Tetragonal Na3H2At from first principles

The starting structure is a guess, made by putting other elements into another crystal's structure, with its cell estimated from like compounds, by learned potentials and a fit to DFT's volumes.

Our DFT code relaxed the cell in r2SCAN, with our DFT code's soft PAW datasets, plane waves to 620 eV, Gaussian smearing of 0.02 eV. That geometry also served for the hybrid HSE06 (VASP). A copy was also relaxed with PBEsol (VASP).

Computing times, on virtual CPUs of a shared AMD EPYC server
Method | k-points | One run
r2SCAN (our DFT code) | 6×6×6 | 27 s on 1 CPU
PBEsol (VASP) | 6×6×6 | not given
MS-PBEl (VASP) | 6×6×6 | not given
r2SCAN+rVV10 (VASP) | 6×6×6 | not given
HSE06 (VASP) | 4×4×4 | not given
HISS+SOC (our DFT code) | 4×4×4 | 66 s on 6 CPUs
HSE06+BSE (VASP) | 8×8×8 | not given
One run is the wall time to compute the 6-atom cell from scratch, at fixed geometry with those k-points, plus any analysis of its bands, orbitals and charges, which differs between methods. The time of a method with +BSE in its name includes its semilocal bands and screening, but not the run whose gap it borrows.

Spin-orbit coupling splits the 6p bands of At by 2 eV or more, so the gaps, masses and densities of states of a method without it are rough.

The crystal is tetragonal (I4/mmm). Its primitive cell in extended XYZ format, in Å:
6
Lattice="0 -4.5824 0 -4.5824 0 0 2.2912 2.2912 -6.0331" pbc="T T T"
H -2.291 -2.291 -3.719
H 0 0 -2.315
Na 0 0 0
Na -2.291 0 -3.017
Na 0 -2.291 -3.017
At -2.291 -2.291 0

At 0 K, r2SCAN finds no imaginary vibration at the zone centre, though the machine-learned potential PET-MAD-S 1.6+D3(BJ) finds almost no stiffness against one strain.

Property | Method and value
Band gap (eV) | r2SCAN gives 3.84, HSE06 gives 4.22, PBEsol gives 3.10
Formation energy (eV/atom) | r2SCAN gives −0.663, PBEsol gives −0.529
Volume per atom (Å³) | r2SCAN gives 21.11, PBEsol gives 20.70
Mean static permittivity | r2SCAN gives 10.2, PBEsol gives 10.0
Bulk modulus (GPa) | PBEsol gives 19
Harmonic-mean electron mass (m_e) | r2SCAN gives 0.458, PBEsol gives 0.450

In r2SCAN the gap is indirect; the valence edge is mainly At p and H s; the conduction edge is mainly Na s. Excitons were added by the Bethe-Salpeter equation (HSE06+BSE, in VASP), on PBEsol bands moved rigidly to the gap of HSE06. In tests, such excitons' binding energies lay up to 35% above those of published calculations. The ions are held still. In a polar crystal their screening weakens the real binding, at times severalfold if it is well under 1 eV. The equation's k-mesh and limited bands can put its refractive index 5% off, or 10% near the absorption edge. HSE06's gap is often 1 to 3 eV too narrow in a wide-gap crystal, and about 1 eV in a thin film, which puts the excitons too low by as much, and an index up to 15% too high. In HSE06+BSE, the lowest direct exciton's binding energy is 0.64 eV, the lowest bright exciton's energy is 3.87 eV and the mean refractive index at 589 nm is 2.25. The binding energy counts from the smallest direct gap, and that exciton is bright.